Relaxed structures: P42/ncm AuBr(001) on P63mc CdBr2(0001)

5 cells of AuBr(001) on 6 of CdBr2(0001), with [100] along [11-20]; the film is strained by −0.9% and −4.6% in the plane and +3.0% along its normal. The learned potential PET-MAD placed the film on the substrate, for up to three pairs of terminations. DFT then relaxed up to 6 Å on each side of the interface, with the rest of the substrate held and the rest of the film rigid, and the same atoms of each slab alone.

The interface (30 Au, 78 Br and 24 Cd atoms), relaxed in r2SCAN+rVV10:
132
Lattice="3.99 0 0 0 20.7324 0 0 0 56" pbc="T T F"
Br 0 2.3 6.907
Br 1.995 5.755 6.907
Br 0 9.21 6.907
Br 1.995 12.666 6.907
Br 0 16.121 6.907
Br 1.995 19.576 6.907
Cd 1.996 1.148 8.468
Cd 0.001 4.603 8.468
Cd 1.996 8.059 8.468
Cd 0.001 11.514 8.468
Cd 1.996 14.97 8.468
Cd 0.001 18.425 8.468
Br 1.995 3.451 10.029
Br 0 6.907 10.029
Br 1.995 10.362 10.029
Br 0 13.818 10.029
Br 1.995 17.273 10.029
Br 0 20.728 10.029
Br 1.995 1.152 13.171
Br 0 4.607 13.171
Br 1.995 8.063 13.171
Br 0 11.518 13.171
Br 1.995 14.973 13.171
Br 0 18.429 13.171
Cd 0 2.304 14.742
Cd 1.995 5.759 14.742
Cd 0 9.214 14.742
Cd 1.995 12.67 14.742
Cd 0 16.125 14.742
Cd 1.995 19.581 14.742
Br 0 0 16.312
Br 1.995 3.455 16.312
Br 0 6.911 16.312
Br 1.995 10.366 16.312
Br 0 13.822 16.312
Br 1.995 17.277 16.312
Br 0 2.304 19.477
Br 1.995 5.759 19.477
Br 0 9.214 19.477
Br 1.995 12.67 19.477
Br 0 16.125 19.477
Br 1.995 19.581 19.477
Cd 1.995 1.152 21.048
Cd 0 4.607 21.048
Cd 1.995 8.063 21.048
Cd 0 11.518 21.048
Cd 1.995 14.973 21.048
Cd 0 18.429 21.048
Br 0 0 22.618
Br 1.995 3.455 22.618
Br 0 6.911 22.618
Br 1.995 10.366 22.618
Br 0 13.822 22.618
Br 1.995 17.277 22.618
Br 0.001 4.588 25.693
Br 1.996 8.063 25.655
Br 0.001 11.564 25.741
Br 1.992 1.111 25.79
Br 1.998 15 25.833
Br 3.989 18.438 25.873
Cd 1.997 5.773 27.226
Cd 3.989 9.209 27.21
Cd 3.988 2.304 27.304
Cd 1.999 12.673 27.347
Cd 0.001 16.121 27.42
Cd 1.994 19.589 27.444
Br 1.995 3.505 28.815
Br 0.003 6.918 28.793
Br 1.992 10.311 28.793
Br 3.988 0.054 28.978
Br 0.008 13.782 28.951
Br 1.994 17.271 28.985
Br 2.042 6.873 32.083
Br 2.018 15.155 32.101
Br 2.071 19.335 32.106
Br 2.038 2.685 32.183
Br 2.062 11.065 32.179
Au 1.053 5.84 34.13
Au 3.04 7.908 34.125
Au 3.04 16.205 34.124
Au 1.052 18.28 34.126
Au 1.049 1.678 34.23
Au 3.044 3.756 34.195
Au 1.051 9.994 34.188
Au 3.047 12.074 34.227
Au 1.052 14.144 34.17
Au 3.042 20.341 34.175
Br 0.026 0.625 36.236
Br 0.073 4.832 36.191
Br 0.029 8.922 36.184
Br 0.077 13.129 36.232
Br 0.05 17.242 36.159
Br 2.048 2.73 38.603
Br 2.048 6.876 38.603
Br 2.048 11.023 38.603
Br 2.048 15.169 38.603
Br 2.048 19.316 38.603
Au 3.046 1.702 40.642
Au 1.053 3.775 40.635
Au 3.046 5.849 40.642
Au 1.053 7.922 40.635
Au 3.046 9.995 40.642
Au 1.053 12.068 40.635
Au 3.046 14.142 40.642
Au 1.053 16.215 40.635
Au 3.046 18.288 40.642
Au 1.053 20.361 40.635
Br 0.052 0.662 42.672
Br 0.052 4.809 42.672
Br 0.052 8.955 42.672
Br 0.052 13.102 42.672
Br 0.052 17.248 42.672
Br 2.047 2.739 45.041
Br 2.047 6.885 45.041
Br 2.047 11.032 45.041
Br 2.047 15.178 45.041
Br 2.047 19.325 45.041
Au 1.05 1.694 47.076
Au 3.047 3.77 47.075
Au 1.05 5.84 47.076
Au 3.047 7.917 47.075
Au 1.05 9.987 47.076
Au 3.047 12.063 47.075
Au 1.05 14.133 47.076
Au 3.047 16.209 47.075
Au 1.05 18.28 47.076
Au 3.047 20.356 47.075
Br 0.057 0.661 49.119
Br 0.057 4.807 49.119
Br 0.057 8.954 49.119
Br 0.057 13.1 49.119
Br 0.057 17.247 49.119

The strained slab of P42/ncm AuBr(001) alone (30 Au and 30 Br atoms), relaxed in r2SCAN+rVV10:
60
Lattice="3.99 0 0 0 20.7324 0 0 0 30.24" pbc="T T F"
Br 2.044 2.735 6.64
Br 2.044 6.882 6.64
Br 2.044 11.028 6.64
Br 2.044 15.175 6.64
Br 2.044 19.321 6.64
Au 1.052 1.696 8.685
Au 3.043 3.766 8.684
Au 1.052 5.843 8.685
Au 3.043 7.913 8.684
Au 1.052 9.989 8.685
Au 3.043 12.059 8.684
Au 1.052 14.136 8.685
Au 3.043 16.206 8.684
Au 1.052 18.282 8.685
Au 3.043 20.352 8.684
Br 0.052 0.661 10.718
Br 0.052 4.808 10.718
Br 0.052 8.954 10.718
Br 0.052 13.101 10.718
Br 0.052 17.247 10.718
Br 2.05 2.729 13.084
Br 2.05 6.875 13.084
Br 2.05 11.022 13.084
Br 2.05 15.168 13.084
Br 2.05 19.315 13.084
Au 3.048 1.702 15.123
Au 1.056 3.774 15.116
Au 3.048 5.848 15.123
Au 1.056 7.921 15.116
Au 3.048 9.994 15.123
Au 1.056 12.067 15.116
Au 3.048 14.141 15.123
Au 1.056 16.214 15.116
Au 3.048 18.287 15.123
Au 1.056 20.36 15.116
Br 0.055 0.661 17.153
Br 0.055 4.808 17.153
Br 0.055 8.954 17.153
Br 0.055 13.101 17.153
Br 0.055 17.247 17.153
Br 2.049 2.738 19.522
Br 2.049 6.884 19.522
Br 2.049 11.031 19.522
Br 2.049 15.177 19.522
Br 2.049 19.324 19.522
Au 1.052 1.693 21.557
Au 3.05 3.769 21.556
Au 1.052 5.839 21.557
Au 3.05 7.915 21.556
Au 1.052 9.986 21.557
Au 3.05 12.062 21.556
Au 1.052 14.133 21.557
Au 3.05 16.208 21.556
Au 1.052 18.279 21.557
Au 3.05 20.355 21.556
Br 0.059 0.66 23.6
Br 0.059 4.806 23.6
Br 0.059 8.953 23.6
Br 0.059 13.099 23.6
Br 0.059 17.246 23.6
